Relaxed point defects in MgZnLi2Sb2 (P-4m2)

Each is one defect in a periodic cell, named by the atoms that it adds and removes. Nearby atoms may have rearranged, and its site needn't be the most stable one. Unless it was free, the lattice is the bulk crystal's, which may come from another functional.

One interstitial H atom (HLi4Mg2Sb4Zn2, net moment 0.3 μB), relaxed in r2SCAN+rVV10 with the lattice free:
13
Lattice="-4.8219 -4.5663 -0.1727 -4.7212 4.4603 -0.084 -0.1288 4.449 -6.5261" pbc="T T T"
Li -2.645 2.283 -6.115
Sb -5.369 2.183 -5.208
Sb -4.705 6.707 -4.877
H -3.272 2.632 -4.266
Li -4.825 0.061 -3.442
Zn -7.315 2.27 -3.425
Li -4.591 4.236 -3.443
Zn -2.083 2.38 -3.126
Sb -2.447 0 -1.779
Sb -7.204 0.135 -1.811
Li -2.557 2.312 -0.276
Mg -4.856 0.069 -0.189
Mg -0.106 0.019 -0.078
